Computed properties of Mn4Co3Pd (P4/mmm)

This crystal was built from Mn4Co3Ni (P4/mmm; itself a constructed crystal) by replacing Ni by Pd.

Method
Structure relaxed by PBEsol in the program VASP. Also run on that structure: the hybrid HSE06 (our DFT code).

Computing times, on virtual CPUs of a shared AMD EPYC server
Method | k-points | One run
PBEsol (VASP) | 13×13×3 | not given
r2SCAN (our DFT code) | 13×13×3 | 95 s on 1 CPU
HSE06 (our DFT code) | 11×11×3 | 58 s on 12 CPUs
One run is the wall time to compute the 8-atom cell from scratch, at fixed geometry with those k-points, plus any analysis of its bands, orbitals and charges, which differs between methods.

The formation energy's elemental references include antiferromagnetic fcc Mn. The anisotropy is the energy with the spins across an axis, as a mean over such directions, less that with them along it. Here that axis is the crystal's main axis of symmetry. It is the spin-orbit part alone, with no dipolar or shape energy, for a perfectly ordered crystal at 0 K, from the magnetic force theorem on a finer k-mesh than the one listed (in the first method, 23×23×6). In tests on 17 metals, PBEsol gave the measured sign for 16, but came within a factor of two for only 10. HSE06 tends to make a metal's bands too wide and its moments too large, so a GGA is often nearer to measurement. The spins were started parallel, and another order may lie lower. A review of the runs doubts the magnetocrystalline anisotropy (positive for an easy axis), spin moment per atom and formation energy from LDA (our DFT code), as this method may have relaxed the cell to another structure than the given one.

Properties
Property | Method and value
Formation energy (eV/atom) | PBEsol gives 0.020
Spin moment per atom (μB) | PBEsol gives 2.12, HSE06 gives 2.46
Volume per atom (Å³) | PBEsol gives 11.94
Magnetocrystalline anisotropy (positive for an easy axis), in meV/atom | PBEsol gives 0.029

It has no band gap in PBEsol, and the states at the Fermi level are mainly Mn d and Co d. It has none in HSE06 either. r2SCAN in our DFT code disagrees on the formation energy, giving −0.225 eV/atom. LDA in our DFT code disagrees on the formation energy, giving 0.144 eV/atom.

Stability
At 0 K, PBEsol in our DFT code finds no imaginary vibration at the zone centre.

Structure
data_Mn4Co3Pd
_symmetry_space_group_name_H-M 'P4/mmm'
_symmetry_Int_Tables_number 123
_cell_length_a 2.862
_cell_length_b 2.862
_cell_length_c 11.663
_cell_angle_alpha 90
_cell_angle_beta 90
_cell_angle_gamma 90
loop_
_atom_site_label
_atom_site_fract_x
_atom_site_fract_y
_atom_site_fract_z
Mn1 0 0 0.1182
Mn2 0 0 0.3562
Co1 0.5 0.5 0
Co2 0.5 0.5 0.2371
Pd1 0.5 0.5 0.5